Relaxed surfaces of Ni6SiS2 (I-4m2)

Miller indices refer to the conventional cell with roughly a = 3.5 Å, c = 17.4 Å. A slab's termination, or an adsorbate's site, needn't be the most stable one. Unless it was free, the lattice is the bulk crystal's, which may come from another functional.

A (001) slab (24 Ni, 8 S and 4 Si atoms), relaxed in r2SCAN:
36
Lattice="5.0013 0 0 0 5.0013 0 0 0 31.3603" pbc="T T F"
Ni 2.237 2.327 7.874
S 2.389 0.081 8.21
S 4.992 2.48 8.21
Ni 3.666 3.757 9.484
Ni 3.705 1.258 9.598
Ni 1.167 3.796 9.598
Ni 1.164 1.255 9.755
Si 4.91 0 11.294
Si 2.447 2.538 11.311
Ni 4.877 2.582 11.292
Ni 2.49 4.968 11.292
Ni 1.178 1.27 12.951
Ni 3.68 1.273 12.969
Ni 1.181 3.772 12.969
Ni 3.684 3.776 13.05
S 2.415 0.033 14.351
S 4.943 2.506 14.353
Ni 3.676 1.273 15.639
Ni 1.175 3.774 15.638
S 4.915 0.012 16.926
S 2.442 2.54 16.924
Ni 1.184 1.271 18.227
Ni 3.682 1.275 18.308
Ni 1.18 3.773 18.308
Ni 3.679 3.776 18.326
Si 2.409 0.046 19.983
Ni 4.991 0.079 19.985
Ni 2.376 2.465 19.985
Si 4.947 2.509 19.966
Ni 3.665 3.792 21.522
Ni 3.668 1.251 21.679
Ni 1.204 3.789 21.679
Ni 1.165 1.29 21.793
S 2.491 2.567 23.066
S 4.89 4.966 23.067
Ni 4.737 2.72 23.403

A (001) slab (24 Ni, 8 S and 4 Si atoms), relaxed in r2SCAN with the first 18 atoms held:
36
Lattice="3.5365 0 0 0 7.0729 0 0 0 30.0764" pbc="T T F"
Si 0 0 11.335
Ni 1.768 1.768 11.335
Si 0 3.536 11.335
Ni 1.768 5.305 11.335
Ni 1.768 0 13.006
Ni 0 1.768 13.042
Ni 1.768 3.536 13.006
Ni 0 5.305 13.042
S 1.768 1.768 14.396
S 1.768 5.305 14.396
Ni 1.768 0 15.68
Ni 1.768 3.536 15.68
S 0 0 16.964
S 0 3.536 16.964
Ni 0 1.768 18.318
Ni 0 5.305 18.318
Ni 1.768 0 18.354
Ni 1.768 3.536 18.354
Ni 0 1.753 7.158
Ni 0 4.096 7.726
S 1.768 1.759 8.21
S 1.768 5.305 8.155
Ni 1.768 7.067 9.541
Ni 1.768 3.527 9.581
Ni 0 1.75 9.687
Ni 0 5.355 9.753
Ni 0 0 20.027
Si 1.768 1.768 20.014
Ni 0 3.537 20.027
Si 1.768 5.305 20.015
Ni 1.768 0 21.712
Ni 0 1.768 21.712
Ni 1.768 3.536 21.712
Ni 0 5.305 21.712
S 0 0 23.018
S 0 3.536 23.018
